Relaxed structures from a DFT study of interstitial O in a stack of amorphous HfO2 between W(110) electrodes

They can include metastable forms and reference structures, such as a clean host or a free molecule. Learned potentials proposed many of the starting structures, and made any amorphous part.

A periodic cell (Hf52O105W80), relaxed in r2SCAN:
237
Lattice="10.3903 0 0 -0.9665 10.9352 0 0.1414 0.2053 28.308" pbc="T T T"
W 4.924 3.892 0.038
W 7.905 0.424 0.095
W 5.168 1.165 0.147
W 2.566 1.832 0.106
W -0.109 2.614 0.106
W 7.389 5.85 0.092
W 4.431 9.393 0.128
W 1.793 10.079 0.084
W 0.8 6.319 2.146
W 6.424 2.177 2.222
W 1.048 3.579 2.243
W 6.127 4.912 2.203
W 3.461 5.645 2.166
W 8.557 6.985 2.213
W 5.887 7.661 2.18
W 3.19 8.339 2.238
W 0.532 9.043 2.169
W 8.298 9.688 2.218
W 3.951 0.149 2.303
W 1.288 0.836 2.272
W 9.033 1.5 2.261
W 3.724 2.892 2.264
W 8.795 4.24 2.26
W 5.654 10.378 2.263
W 5.064 3.736 4.364
W 4.691 6.7 4.411
W 7.833 0.482 4.49
W 5.174 1.135 4.496
W 2.499 1.873 4.517
W -0.14 2.533 4.514
W 7.611 3.205 4.492
W 2.2 4.613 4.451
W -0.402 5.271 4.471
W 7.32 5.96 4.454
W 1.959 7.372 4.467
W -0.66 8.015 4.457
W 7.086 8.688 4.455
W 4.422 9.373 4.477
W 1.742 10.073 4.499
W -0.881 10.741 4.501
O 4.019 5.05 5.339
W 3.907 0.179 6.741
W 8.788 4.244 6.703
W 0.772 6.336 6.722
W 8.507 6.991 6.661
W 5.849 7.645 6.707
W 3.156 8.367 6.728
W 8.271 9.728 6.727
W 5.633 10.401 6.682
W 1.265 0.843 6.792
W 9.012 1.523 6.777
W 6.388 2.183 6.788
W 3.689 2.81 6.809
W 1.081 3.56 6.773
W 6.175 4.903 6.82
W 0.545 9.053 6.768
W 3.313 5.733 7.012
W 4.458 9.421 8.814
W 5.166 1.128 8.929
W 9.933 5.283 8.867
W 7.302 5.852 8.87
W 9.591 7.905 8.868
W 7.042 8.722 8.855
W -0.088 2.641 8.995
W 4.824 3.857 8.954
W 2.201 4.71 9.016
W 4.582 6.764 8.966
W 1.752 10.101 9.029
W -0.855 10.78 8.956
W 7.793 0.445 9.075
W 1.943 7.396 9.15
W 2.541 1.815 9.174
W 7.693 3.162 9.163
O 5.66 5.466 10.194
O 4.274 2.096 10.557
O 8.196 8.408 10.606
O 1.116 2.333 10.832
O 1.765 8.795 10.767
O 7.984 0.425 11.122
O 7.559 3.007 11.138
O -0.775 10.865 11.269
Hf -0.263 8.825 11.392
Hf 3.782 9.142 11.54
Hf 9.385 1.862 11.574
Hf 0.486 5.244 11.645
Hf 6.028 1.695 11.757
Hf 6.909 9.391 11.988
O 5.529 7.907 12.129
Hf 1.939 0.916 12.228
O 2.387 5.322 12.241
Hf 5.459 5.819 12.172
O 5.089 10.505 12.304
O -0.028 7.023 12.373
O 7.296 5.663 12.53
O 2.585 10.613 12.491
O 5.437 3.7 12.59
O 9.735 3.75 12.551
O 3.054 8.005 13.118
O 8.758 8.786 13.082
O 7.564 1.882 13.314
O 0.087 1.42 13.408
O 2.446 2.487 13.412
Hf 7.689 3.946 13.562
O 0.503 10.174 13.585
O 5.079 1.502 13.778
O 7.076 10.287 13.819
Hf 2.457 6.199 14.042
O 0.491 5.34 14.081
O 4.554 5.644 14.081
Hf 4.224 3.244 14.344
Hf 9.578 7.166 14.334
Hf 2.309 9.479 14.252
Hf 0.661 3.333 14.424
Hf 9.02 10.523 14.416
Hf 6.594 0.526 14.659
O 8.24 5.742 14.844
O 1.171 7.721 14.768
O 9.06 3.342 15.041
O 6.252 3.756 15.101
O 2.509 4.371 15.134
O 4.21 9.99 15.132
O 9.083 8.83 15.619
Hf 5.433 6.112 15.93
O 3.451 7.195 15.878
O 6.118 8.034 15.923
O 8.63 0.262 15.962
O 0.829 0.721 16.094
O 3.51 2.101 16.063
O 1.827 9.59 16.276
O -0.268 6.515 16.424
Hf 9.083 4.831 16.537
O 6.384 1.387 16.556
O 0.507 3.604 16.57
O 4.526 4.443 16.735
Hf 4.285 8.838 16.842
Hf 1.357 7.589 16.963
Hf 7.592 9.124 16.97
Hf 2.666 0.643 17.115
O 7.024 5.288 17.065
Hf 6.224 3.317 17.188
Hf 9.717 1.4 17.253
Hf 2.546 3.997 17.269
O 8.375 2.995 17.605
O 5.829 9.736 17.82
O 3.412 10.604 17.818
O 2.054 5.885 17.851
O 5.095 6.799 17.995
O 1.994 2.285 18.189
O 7.861 7.715 18.311
O 8.43 10.523 18.279
Hf 6.051 0.575 18.492
O 3.007 8.211 18.451
O 0.463 8.235 18.6
O 5.149 2.368 18.66
O 9.013 5.387 18.767
Hf 6.727 6.096 19.031
O 3.508 4.361 19.171
O 1.237 11.038 19.155
O 9.93 1.718 19.363
O 6.758 4.086 19.424
Hf 3.397 6.391 19.508
Hf 9.449 7.358 19.62
Hf 8.94 3.565 19.689
O 7.46 1.021 19.845
Hf 2.635 9.739 19.752
O 0.666 3.835 19.936
Hf 1.603 1.92 20.163
O 4.215 10.872 20.243
Hf 8.2 10.852 20.318
Hf 4.876 3.589 20.43
O 5.192 5.947 20.482
O 9.138 9.07 20.668
O 7.568 6.878 20.798
O 3.455 2.088 20.994
O 3.942 8.266 21.04
O 2.346 5.967 21.102
O -0.211 6.523 21.25
O 6.558 9.668 21.335
O 0.598 0.418 21.362
O 9.045 4.286 21.483
O 1.648 9.459 21.493
Hf 6.499 0.598 21.742
Hf 0.882 4.847 21.703
O 6.184 2.581 21.754
Hf 5.789 7.764 21.765
O 8.571 1.136 22.097
O 1.323 2.804 22.239
O 4.245 4.064 22.41
Hf -0.219 9.34 22.388
Hf 8.536 5.931 22.674
O 4.679 0.202 22.759
Hf 10.289 1.482 23.036
O 6.481 6.156 23.018
Hf 3.113 9.228 22.992
Hf 3.498 2.166 23.13
O 9.251 7.783 23.257
Hf 5.994 4.074 23.463
O 4.969 8.493 23.49
O 0.029 5.298 23.621
O 7.961 4.086 23.709
O 9.174 10.51 23.743
O 1.157 8.793 23.861
O 2.081 0.967 24.103
O 5.295 2.285 24.306
O 10.175 2.547 24.712
O 2.838 3.496 24.712
O 2.149 6.492 24.817
Hf 0.244 7.086 24.806
O 6.348 10.857 24.833
O 3.135 9.664 24.97
O 8.635 6.152 25.079
O 5.48 4.836 25.234
Hf 9.155 4.169 25.421
Hf 3.49 5.34 25.645
Hf 5.008 9.205 25.633
Hf 1.143 10.167 25.601
Hf 8.213 10.158 25.644
Hf 6.459 1.502 25.799
Hf 1.562 2.347 25.832
O 7.033 8.492 25.798
Hf 6.721 6.444 25.859
O -0.496 8.819 25.867
O 4.729 7.132 25.974
O 7.665 3.063 26.106
O 0.445 0.395 26.162
O 2.879 0.863 26.678
O 0.514 4.161 26.677
O 4.476 10.959 26.756
O 0.481 6.889 26.975
W -0.532 8.31 28.138
W 7.748 3.353 28.203
W 2.487 4.676 28.248
W 4.746 6.917 28.21
W 2.148 7.515 28.247
W 7.209 8.825 28.239
W -0.266 5.455 28.266
W -0.768 11.061 28.251

A periodic cell (Hf52O105W80), relaxed in r2SCAN:
237
Lattice="10.3903 0 0 -0.9665 10.9352 0 0.1414 0.2053 28.308" pbc="T T T"
W 7.879 0.485 0.132
W 2.552 1.855 0.128
W -0.112 2.637 0.11
W 4.894 3.907 0.068
W 7.365 5.918 0.094
W 4.434 9.405 0.099
W 1.77 10.096 0.096
W 5.157 1.178 0.152
W 3.303 5.583 2.146
W 6.22 4.808 2.155
W 0.754 6.33 2.161
W 8.549 6.996 2.234
W 5.961 7.821 2.162
W 3.15 8.382 2.232
W 0.527 9.058 2.191
W 8.316 9.728 2.239
W 3.943 0.175 2.32
W 1.286 0.851 2.287
W 9.017 1.515 2.281
W 6.393 2.206 2.281
W 3.719 2.911 2.295
W 1.026 3.576 2.268
W 8.806 4.244 2.268
W 5.636 10.44 2.296
O 5.034 6.217 2.8
W 7.824 0.507 4.521
W 5.152 1.192 4.54
W 2.48 1.874 4.528
W -0.151 2.543 4.53
W 7.573 3.239 4.529
W 2.247 4.615 4.493
W -0.399 5.282 4.496
W 7.358 5.958 4.514
W 1.985 7.346 4.486
W -0.654 8.03 4.48
W 7.083 8.706 4.489
W 4.418 9.39 4.497
W 1.744 10.081 4.523
W -0.886 10.755 4.519
W 4.923 3.878 4.559
W 4.619 6.699 4.652
W 8.79 4.245 6.724
W 0.801 6.335 6.725
W 8.517 6.985 6.691
W 5.871 7.664 6.742
W 5.635 10.411 6.702
W 3.906 0.181 6.761
W 1.281 0.853 6.814
W 9.012 1.534 6.797
W 6.391 2.197 6.82
W 3.701 2.886 6.777
W 1.072 3.566 6.76
W 6.143 4.906 6.809
W 3.444 5.636 6.792
W 3.153 8.375 6.761
W 0.552 9.052 6.774
W 8.281 9.744 6.752
W 4.489 9.418 8.828
W 5.161 1.13 8.928
W 2.236 4.695 8.894
W 9.959 5.28 8.883
W 7.321 5.867 8.906
W 4.6 6.729 8.913
W 9.598 7.899 8.875
W 7.057 8.729 8.888
W -0.079 2.652 9.009
W 4.785 3.857 9.004
W -0.846 10.777 8.97
W 7.802 0.446 9.099
W 2.015 7.373 9.067
W 1.765 10.105 9.051
W 2.539 1.813 9.195
W 7.706 3.188 9.167
O 5.637 5.455 10.204
O 4.328 2.182 10.535
O 8.209 8.398 10.624
O 1.783 8.762 10.743
O 1.102 2.321 10.847
O 7.982 0.437 11.141
O 7.565 3.015 11.148
O -0.775 10.851 11.283
Hf -0.242 8.814 11.39
Hf 3.791 9.137 11.543
Hf 9.391 1.868 11.588
Hf 0.504 5.235 11.637
Hf 6.045 1.692 11.764
Hf 6.921 9.39 11.997
O 5.539 7.907 12.139
Hf 1.937 0.908 12.235
O 2.403 5.339 12.229
Hf 5.465 5.821 12.184
O 5.096 10.501 12.316
O -0.021 7.012 12.368
O 7.305 5.668 12.528
O 2.588 10.603 12.484
O 5.457 3.702 12.609
O 9.744 3.755 12.556
O 3.061 8.003 13.12
O 8.778 8.785 13.09
O 7.571 1.883 13.324
O 0.087 1.42 13.418
O 2.452 2.487 13.408
Hf 7.691 3.949 13.563
O 0.516 10.185 13.606
O 5.084 1.497 13.777
O 7.085 10.283 13.827
Hf 2.463 6.197 14.043
O 0.502 5.339 14.086
O 4.56 5.643 14.084
Hf 4.229 3.238 14.35
Hf 9.586 7.161 14.332
Hf 2.317 9.476 14.256
Hf 0.666 3.332 14.428
Hf 9.03 10.519 14.427
Hf 6.599 0.52 14.661
O 8.244 5.741 14.845
O 1.177 7.719 14.767
O 9.064 3.343 15.042
O 6.256 3.758 15.109
O 2.517 4.367 15.135
O 4.215 9.985 15.136
O 9.089 8.824 15.626
Hf 5.441 6.099 15.933
O 3.452 7.189 15.877
O 6.121 8.024 15.925
O 8.629 0.254 15.971
O 0.827 0.714 16.1
O 3.509 2.093 16.062
O 1.823 9.587 16.276
O -0.265 6.513 16.427
Hf 9.089 4.827 16.539
O 6.384 1.382 16.556
O 0.513 3.605 16.57
O 4.529 4.435 16.739
Hf 4.292 8.827 16.841
Hf 1.362 7.585 16.964
Hf 7.594 9.113 16.97
Hf 2.665 0.637 17.116
O 7.03 5.281 17.067
Hf 6.23 3.31 17.195
Hf 9.716 1.385 17.262
Hf 2.547 3.993 17.272
O 8.382 2.984 17.604
O 5.832 9.73 17.821
O 3.41 10.594 17.816
O 2.055 5.88 17.853
O 5.101 6.791 17.998
O 1.992 2.279 18.19
O 7.867 7.705 18.311
O 8.435 10.507 18.285
O 3.01 8.202 18.438
Hf 6.045 0.565 18.49
O 0.477 8.231 18.611
O 5.144 2.359 18.659
O 9.016 5.376 18.767
Hf 6.733 6.084 19.032
O 3.506 4.357 19.17
O 1.233 11.028 19.155
O 9.927 1.704 19.37
O 6.757 4.072 19.414
Hf 3.402 6.392 19.512
Hf 9.454 7.349 19.618
Hf 8.942 3.554 19.689
Hf 2.631 9.722 19.745
O 7.457 1.011 19.84
O 0.668 3.819 19.939
Hf 1.599 1.903 20.165
O 4.208 10.862 20.242
Hf 8.195 10.833 20.322
Hf 4.868 3.582 20.423
O 5.197 5.927 20.485
O 9.14 9.054 20.677
O 7.572 6.867 20.796
O 3.452 2.08 20.99
O 3.942 8.245 20.997
O 2.351 5.955 21.105
O -0.212 6.487 21.234
O 6.552 9.659 21.326
O 0.592 0.404 21.368
O 9.038 4.26 21.487
O 1.648 9.453 21.493
Hf 6.494 0.595 21.732
O 6.186 2.581 21.749
Hf 0.893 4.828 21.704
Hf 5.783 7.756 21.754
O 8.562 1.121 22.097
O 1.323 2.78 22.247
O 4.233 4.055 22.407
Hf -0.216 9.336 22.398
Hf 8.548 5.915 22.665
O 4.677 0.214 22.756
Hf 10.274 1.457 23.045
O 6.491 6.154 23.019
Hf 3.104 9.24 22.997
Hf 3.483 2.159 23.127
O 9.287 7.755 23.246
Hf 5.997 4.066 23.438
O 4.938 8.49 23.457
O 0.04 5.278 23.615
O 7.961 4.082 23.717
O 9.163 10.49 23.75
O 1.163 8.799 23.875
O 2.084 0.952 24.117
O 5.283 2.295 24.305
O 10.172 2.537 24.714
O 2.824 3.482 24.719
O 2.163 6.478 24.786
Hf 0.259 7.075 24.797
O 6.366 10.914 24.878
O 3.148 9.68 24.968
O 8.667 6.139 25.082
O 5.473 4.846 25.199
Hf 9.168 4.158 25.423
O 7.01 8.445 25.439
Hf 3.489 5.311 25.611
Hf 5.041 9.223 25.606
Hf 1.15 10.164 25.618
Hf 8.209 10.105 25.686
Hf 6.434 1.534 25.805
Hf 1.545 2.327 25.846
Hf 6.739 6.462 25.785
O 4.733 7.131 25.943
O -0.485 8.81 25.874
O 7.648 3.096 26.12
O 0.436 0.386 26.164
O 2.87 0.87 26.704
O 0.524 4.179 26.679
O 4.459 10.986 26.759
O 0.482 6.896 26.974
W 4.698 7.028 28.066
W -0.558 8.332 28.114
W 7.741 3.371 28.2
W 2.459 4.699 28.237
W 2.138 7.541 28.249
W -0.293 5.479 28.26
W 7.211 8.895 28.287
W -0.785 11.084 28.264

A periodic cell (Hf52O105W80), relaxed in r2SCAN:
237
Lattice="10.3903 0 0 -0.9665 10.9352 0 0.1414 0.2053 28.308" pbc="T T T"
W 4.909 3.901 0.045
W 7.877 0.448 0.109
W 5.166 1.174 0.149
W 2.557 1.844 0.093
W -0.115 2.624 0.097
W 7.37 5.865 0.087
W 4.426 9.404 0.128
W 1.787 10.085 0.076
W 0.795 6.32 2.146
W 9.023 1.494 2.232
W 1.032 3.584 2.237
W 6.09 4.945 2.171
W 3.448 5.645 2.193
W 8.567 7.019 2.18
W 5.866 7.671 2.188
W 3.187 8.343 2.231
W 0.532 9.055 2.168
W 8.298 9.708 2.213
W 3.944 0.164 2.309
W 1.284 0.842 2.263
W 6.375 2.22 2.263
W 3.695 2.904 2.25
W 8.783 4.257 2.253
W 5.639 10.391 2.267
W 7.681 3.122 4.406
W 7.396 6.089 4.399
W 4.633 6.681 4.445
W 7.829 0.482 4.493
W 5.158 1.182 4.518
W 2.476 1.861 4.511
W -0.131 2.527 4.501
W 4.778 3.864 4.461
W 2.219 4.615 4.458
W -0.404 5.284 4.475
W 1.987 7.349 4.462
W -0.64 8.036 4.455
W 7.09 8.716 4.45
W 4.417 9.379 4.477
W 1.753 10.077 4.497
W -0.884 10.745 4.494
O 6.505 4.499 5.141
W 3.906 0.168 6.746
W 1.066 3.559 6.739
W 8.83 4.245 6.749
W 3.442 5.635 6.729
W 0.808 6.338 6.702
W 8.503 6.976 6.689
W 5.859 7.645 6.68
W 3.172 8.363 6.72
W 8.284 9.736 6.728
W 5.641 10.403 6.681
W 1.289 0.848 6.796
W 9.013 1.527 6.784
W 3.704 2.888 6.769
W 0.555 9.045 6.751
W 6.384 2.162 6.858
W 6.105 4.928 7.017
W 9.611 7.909 8.849
W 4.49 9.405 8.81
W 5.163 1.118 8.921
W 2.243 4.697 8.854
W 9.966 5.272 8.872
W 4.589 6.728 8.903
W 7.051 8.724 8.863
W -0.072 2.636 9.002
W 7.328 5.915 8.988
W 2.014 7.369 9.044
W 1.767 10.092 9.031
W -0.852 10.777 8.958
W 7.817 0.441 9.087
W 4.746 3.861 9.052
W 2.544 1.799 9.193
W 7.719 3.194 9.175
O 5.603 5.467 10.246
O 4.329 2.133 10.558
O 8.206 8.371 10.6
O 1.787 8.746 10.732
O 1.108 2.312 10.84
O 7.987 0.435 11.138
O 7.574 3.01 11.156
O -0.767 10.832 11.273
Hf -0.235 8.794 11.368
Hf 3.792 9.125 11.533
Hf 9.4 1.861 11.576
Hf 0.511 5.222 11.624
Hf 6.055 1.678 11.765
Hf 6.929 9.389 11.979
O 5.547 7.907 12.131
Hf 1.944 0.897 12.229
O 2.405 5.333 12.23
Hf 5.475 5.826 12.214
O 5.097 10.493 12.295
O -0.018 6.997 12.359
O 7.32 5.663 12.53
O 2.589 10.585 12.473
O 5.467 3.699 12.618
O 9.754 3.748 12.554
O 3.068 7.993 13.116
O 8.788 8.784 13.073
O 7.573 1.872 13.331
O 0.089 1.413 13.408
O 2.456 2.478 13.405
Hf 7.695 3.937 13.564
O 0.526 10.195 13.621
O 5.087 1.484 13.775
O 7.082 10.268 13.818
Hf 2.459 6.19 14.042
O 0.502 5.333 14.092
O 4.557 5.641 14.099
Hf 4.231 3.224 14.346
Hf 9.587 7.155 14.323
Hf 2.324 9.47 14.253
Hf 0.668 3.326 14.426
Hf 9.03 10.515 14.415
Hf 6.607 0.514 14.666
O 8.249 5.732 14.845
O 1.176 7.719 14.76
O 9.068 3.331 15.046
O 6.258 3.751 15.113
O 2.52 4.359 15.135
O 4.217 9.983 15.136
O 9.083 8.821 15.616
Hf 5.434 6.104 15.944
O 3.446 7.194 15.883
O 6.118 8.027 15.926
O 8.628 0.253 15.956
O 0.826 0.725 16.099
O 3.521 2.088 16.059
O 1.829 9.585 16.277
O -0.265 6.516 16.424
Hf 9.091 4.829 16.537
O 6.392 1.383 16.56
O 0.513 3.608 16.575
O 4.529 4.44 16.751
Hf 4.287 8.832 16.848
Hf 1.359 7.588 16.961
Hf 7.593 9.116 16.965
Hf 2.664 0.64 17.112
O 7.029 5.288 17.069
Hf 9.707 1.394 17.249
Hf 6.231 3.314 17.193
Hf 2.547 4.002 17.273
O 8.378 2.995 17.607
O 5.831 9.735 17.82
O 3.409 10.601 17.818
O 2.054 5.886 17.856
O 5.097 6.801 18
O 2.009 2.287 18.191
O 7.863 7.714 18.313
O 8.427 10.521 18.276
Hf 6.047 0.57 18.491
O 3.009 8.209 18.454
O 0.471 8.236 18.604
O 5.15 2.366 18.662
O 9.017 5.387 18.768
Hf 6.73 6.095 19.035
O 3.505 4.363 19.179
O 1.229 11.035 19.152
O 9.931 1.717 19.359
O 6.76 4.085 19.426
Hf 3.396 6.393 19.517
Hf 9.452 7.358 19.618
Hf 8.944 3.565 19.689
Hf 2.627 9.737 19.749
O 7.457 1.018 19.842
O 0.667 3.834 19.936
Hf 1.602 1.918 20.16
O 4.21 10.867 20.244
Hf 8.198 10.85 20.315
Hf 4.875 3.587 20.427
O 5.193 5.946 20.485
O 9.136 9.069 20.666
O 7.569 6.877 20.8
O 3.454 2.083 20.991
O 3.939 8.263 21.041
O 2.343 5.97 21.108
O -0.214 6.519 21.249
O 6.556 9.667 21.335
O 0.594 0.417 21.361
O 9.044 4.281 21.486
O 1.645 9.461 21.493
Hf 6.496 0.597 21.737
Hf 0.881 4.845 21.706
O 6.181 2.581 21.757
Hf 5.787 7.765 21.767
O 8.567 1.136 22.094
O 1.323 2.802 22.238
O 4.238 4.064 22.405
Hf -0.223 9.342 22.388
Hf 8.533 5.93 22.672
O 4.678 0.204 22.759
Hf 10.283 1.481 23.034
O 6.477 6.159 23.02
Hf 3.109 9.23 22.992
Hf 3.49 2.167 23.123
O 9.248 7.782 23.254
Hf 5.987 4.076 23.458
O 4.966 8.497 23.491
O 0.023 5.299 23.622
O 7.953 4.091 23.712
O 9.164 10.51 23.74
O 1.152 8.796 23.86
O 2.073 0.968 24.098
O 5.282 2.292 24.306
O 10.167 2.552 24.707
O 2.83 3.501 24.705
O 2.145 6.494 24.807
Hf 0.238 7.088 24.803
O 6.343 10.871 24.852
O 3.129 9.669 24.968
O 8.63 6.156 25.085
O 5.465 4.842 25.225
Hf 9.151 4.172 25.424
Hf 3.48 5.341 25.64
Hf 5 9.211 25.638
Hf 1.136 10.171 25.597
Hf 8.209 10.157 25.65
Hf 6.437 1.514 25.798
Hf 1.554 2.352 25.823
Hf 6.709 6.449 25.85
O 7.021 8.492 25.783
O -0.504 8.822 25.859
O 4.718 7.138 25.978
O 7.649 3.071 26.105
O 0.437 0.401 26.154
O 2.873 0.872 26.668
O 0.523 4.183 26.67
O 4.458 10.969 26.757
O 0.482 6.904 26.974
W -0.545 8.325 28.133
W 7.734 3.371 28.192
W 2.461 4.681 28.243
W 4.729 6.928 28.21
W 2.138 7.526 28.248
W 7.196 8.844 28.236
W -0.782 11.075 28.238
W -0.277 5.467 28.255

A periodic cell (Hf52O104W80), relaxed in r2SCAN:
236
Lattice="10.3903 0 0 -0.9665 10.9352 0 0.1414 0.2053 28.308" pbc="T T T"
W 7.884 0.439 0.126
W 2.559 1.839 0.121
W -0.111 2.621 0.126
W 4.916 3.894 0.077
W 7.377 5.856 0.116
W 4.43 9.395 0.145
W 1.79 10.081 0.096
W 5.167 1.168 0.167
W 6.114 4.919 2.239
W 3.461 5.633 2.221
W 0.798 6.312 2.164
W 8.556 6.987 2.227
W 5.874 7.654 2.212
W 0.534 9.042 2.181
W 8.295 9.691 2.233
W 3.948 0.157 2.322
W 1.285 0.834 2.28
W 9.013 1.505 2.276
W 6.389 2.21 2.282
W 3.721 2.904 2.288
W 1.043 3.575 2.262
W 8.783 4.243 2.28
W 3.193 8.331 2.253
W 5.643 10.383 2.287
W 7.823 0.492 4.505
W 5.156 1.174 4.521
W 2.487 1.867 4.516
W -0.152 2.531 4.515
W 7.573 3.226 4.513
W 4.92 3.904 4.506
W 2.248 4.604 4.472
W -0.398 5.268 4.484
W 7.325 5.957 4.462
W 4.673 6.629 4.474
W 1.994 7.335 4.477
W -0.652 8.009 4.463
W 7.086 8.687 4.463
W 4.423 9.366 4.484
W 1.746 10.065 4.504
W -0.885 10.738 4.504
W 3.912 0.165 6.743
W 1.076 3.553 6.744
W 8.794 4.241 6.701
W 3.456 5.622 6.731
W 0.805 6.324 6.706
W 8.515 6.976 6.67
W 5.862 7.636 6.682
W 3.173 8.35 6.714
W 8.282 9.728 6.731
W 5.639 10.394 6.682
W 1.285 0.841 6.797
W 9.012 1.521 6.778
W 6.387 2.186 6.796
W 3.704 2.878 6.752
W 6.14 4.898 6.775
W 0.557 9.04 6.758
W 4.491 9.4 8.807
W 5.163 1.118 8.906
W 2.252 4.694 8.862
W 9.964 5.271 8.866
W 7.319 5.86 8.878
W 4.604 6.714 8.867
W 9.596 7.886 8.854
W 7.048 8.708 8.864
W -0.074 2.645 8.992
W 4.798 3.848 8.974
W 2.022 7.36 9.036
W 1.77 10.089 9.026
W -0.844 10.772 8.953
W 7.804 0.435 9.075
W 7.706 3.177 9.142
W 2.545 1.802 9.176
O 5.638 5.453 10.18
O 4.327 2.165 10.519
O 8.204 8.402 10.602
O 1.787 8.745 10.721
O 1.108 2.317 10.831
O 7.99 0.427 11.122
O 7.568 3.005 11.126
O -0.76 10.844 11.267
Hf -0.238 8.803 11.362
Hf 3.792 9.132 11.524
Hf 9.394 1.866 11.568
Hf 0.51 5.23 11.619
Hf 6.046 1.686 11.746
Hf 6.922 9.389 11.984
O 5.54 7.902 12.119
Hf 1.939 0.907 12.227
O 2.41 5.346 12.214
Hf 5.466 5.814 12.165
O 5.095 10.498 12.295
O -0.022 7.006 12.351
O 9.747 3.755 12.542
O 7.304 5.66 12.513
O 2.584 10.595 12.461
O 5.453 3.698 12.594
O 3.066 8.005 13.11
O 8.791 8.794 13.073
O 7.571 1.882 13.309
O 0.084 1.421 13.404
O 2.453 2.489 13.398
Hf 7.693 3.947 13.555
O 0.528 10.209 13.626
O 5.083 1.492 13.767
O 7.082 10.279 13.817
Hf 2.467 6.199 14.03
O 0.508 5.34 14.073
O 4.565 5.647 14.073
Hf 2.326 9.479 14.248
Hf 4.232 3.235 14.338
Hf 9.591 7.163 14.318
Hf 0.668 3.335 14.418
Hf 9.031 10.522 14.418
Hf 6.604 0.525 14.657
O 8.248 5.741 14.832
O 1.181 7.724 14.755
O 9.067 3.344 15.035
O 6.259 3.75 15.099
O 2.523 4.369 15.125
O 4.22 9.991 15.132
O 9.084 8.825 15.615
Hf 5.434 6.111 15.928
O 3.455 7.195 15.874
O 6.12 8.032 15.924
O 8.631 0.259 15.96
O 0.827 0.715 16.104
O 3.509 2.095 16.059
O 1.842 9.584 16.276
O -0.261 6.514 16.411
Hf 9.089 4.832 16.529
O 6.388 1.387 16.555
O 0.516 3.61 16.563
O 4.532 4.441 16.734
Hf 4.285 8.837 16.844
Hf 1.36 7.586 16.957
Hf 7.593 9.119 16.965
Hf 2.666 0.64 17.116
O 7.029 5.29 17.061
Hf 6.232 3.318 17.188
Hf 9.714 1.391 17.258
Hf 2.551 3.995 17.262
O 8.383 2.995 17.602
O 2.06 5.884 17.845
O 5.83 9.738 17.817
O 3.412 10.605 17.822
O 5.097 6.8 17.995
O 1.999 2.286 18.19
O 7.864 7.716 18.311
O 8.427 10.521 18.283
Hf 6.051 0.575 18.492
O 3.008 8.211 18.455
O 0.463 8.23 18.595
O 5.154 2.37 18.66
O 9.019 5.389 18.765
Hf 6.729 6.097 19.03
O 3.509 4.36 19.17
O 1.235 11.035 19.159
O 9.931 1.717 19.367
O 6.762 4.087 19.422
Hf 3.397 6.389 19.508
Hf 9.45 7.36 19.623
Hf 8.945 3.57 19.689
O 7.459 1.019 19.846
Hf 2.635 9.738 19.757
O 0.669 3.834 19.942
Hf 1.604 1.918 20.166
O 4.214 10.873 20.245
Hf 8.2 10.851 20.323
Hf 4.877 3.592 20.43
O 5.192 5.943 20.482
O 9.141 9.071 20.674
O 7.568 6.88 20.797
O 3.455 2.089 20.997
O 3.942 8.267 21.045
O 2.345 5.966 21.102
O -0.213 6.519 21.253
O 6.557 9.668 21.34
O 0.597 0.418 21.371
O 9.043 4.283 21.487
O 1.648 9.461 21.502
Hf 6.498 0.602 21.741
Hf 0.883 4.846 21.709
O 6.184 2.585 21.757
Hf 5.787 7.766 21.77
O 8.569 1.134 22.103
O 1.324 2.803 22.247
O 4.241 4.064 22.414
Hf -0.219 9.341 22.4
Hf 8.536 5.93 22.678
O 4.681 0.207 22.764
Hf 10.285 1.481 23.045
O 6.48 6.154 23.015
Hf 3.114 9.234 23.003
Hf 3.494 2.17 23.135
O 9.251 7.781 23.263
Hf 5.99 4.079 23.467
O 4.966 8.493 23.499
O 0.026 5.302 23.627
O 7.958 4.086 23.72
O 9.171 10.511 23.756
O 1.157 8.794 23.873
O 2.08 0.97 24.115
O 5.291 2.291 24.316
O 10.171 2.549 24.719
O 2.836 3.499 24.724
O 2.144 6.489 24.84
Hf 0.24 7.088 24.819
O 6.346 10.867 24.867
O 3.134 9.671 24.98
O 8.632 6.153 25.096
O 5.476 4.845 25.236
Hf 9.149 4.169 25.433
Hf 1.139 10.173 25.612
Hf 3.487 5.336 25.662
Hf 5.004 9.208 25.654
Hf 8.211 10.159 25.67
Hf 6.445 1.511 25.816
Hf 1.557 2.353 25.843
O 7.027 8.49 25.798
Hf 6.718 6.449 25.876
O -0.498 8.823 25.878
O 4.724 7.134 26
O 7.664 3.064 26.132
O 0.439 0.402 26.178
O 2.874 0.87 26.691
O 0.503 4.159 26.689
O 4.46 10.968 26.774
O 0.473 6.894 26.992
W 7.732 3.365 28.229
W 4.741 6.918 28.233
W -0.542 8.317 28.152
W 2.481 4.68 28.272
W -0.272 5.46 28.282
W 2.146 7.514 28.266
W 7.2 8.834 28.264
W -0.78 11.067 28.268
